Relaxed surfaces of HfSb (Cmcm)

Miller indices refer to the conventional cell with roughly a = 3.8 Å, b = 10.4 Å, c = 14.0 Å. A slab's termination, or an adsorbate's site, needn't be the most stable one. Unless it was free, the lattice is the bulk crystal's, which may come from another functional.

A (010) slab (12 Hf and 12 Sb atoms), relaxed in r2SCAN:
24
Lattice="3.7897 0 0 0 13.9587 0 0 0 23.7795" pbc="T T F"
Sb 0 10.469 7.424
Sb 0 0.728 7.664
Sb 0 6.252 7.664
Hf 0 3.49 8.278
Hf 1.895 8.498 8.538
Hf 1.895 12.441 8.538
Hf 1.895 1.502 9.982
Hf 1.895 5.477 9.982
Hf 0 10.469 10.451
Sb 0 7.649 10.722
Sb 0 13.289 10.722
Sb 0 3.49 11.133
Sb 1.895 10.469 12.646
Sb 1.895 0.67 13.058
Sb 1.895 6.309 13.058
Hf 1.895 3.49 13.328
Hf 0 8.481 13.797
Hf 0 12.457 13.797
Hf 0 1.518 15.242
Hf 0 5.461 15.242
Hf 1.895 10.469 15.501
Sb 1.895 7.707 16.116
Sb 1.895 13.231 16.116
Sb 1.895 3.49 16.356

A (041) slab (24 Hf and 24 Sb atoms), relaxed in r2SCAN:
48
Lattice="3.7897 0 0 1.8949 28.3981 0 0 0 27.4669" pbc="T T F"
Sb 1.895 26.316 7.384
Sb 1.895 22.311 8.422
Hf 3.79 28.201 8.403
Hf 3.79 24.627 8.871
Sb 1.895 16.927 9.446
Hf 1.895 19.734 9.547
Sb 3.79 1.362 9.888
Sb 1.895 12.795 9.981
Hf 1.895 26.931 10.479
Hf 3.79 14.919 10.729
Hf 3.79 21.985 10.839
Sb 1.895 8.74 10.997
Sb 1.895 24.223 11.184
Hf 3.79 11.091 11.451
Hf 3.79 18.141 11.573
Sb 1.895 3.394 12.125
Hf 1.895 6.175 12.125
Sb 1.895 20.291 12.356
Sb 3.79 27.474 12.553
Sb 1.895 16.18 12.712
Hf 1.895 13.371 12.964
Hf 3.79 1.304 13.104
Hf 3.79 8.409 13.42
Sb 1.895 10.668 13.75
Sb 3.79 23.449 13.717
Hf 1.895 25.708 14.047
Hf 3.79 4.415 14.363
Hf 3.79 20.746 14.503
Sb 3.79 17.937 14.755
Sb 1.895 6.643 14.913
Sb 3.79 13.827 15.111
Sb 1.895 2.325 15.342
Hf 3.79 27.942 15.342
Hf 1.895 15.976 15.894
Hf 1.895 23.026 16.016
Sb 3.79 9.894 16.282
Sb 3.79 25.377 16.47
Hf 1.895 12.132 16.628
Hf 1.895 19.198 16.738
Hf 3.79 7.186 16.988
Sb 3.79 21.322 17.486
Sb 3.79 4.357 17.579
Hf 3.79 14.384 17.92
Sb 3.79 17.19 18.021
Hf 1.895 9.49 18.595
Sb 3.79 11.806 19.045
Hf 1.895 5.916 19.063
Sb 3.79 7.801 20.083
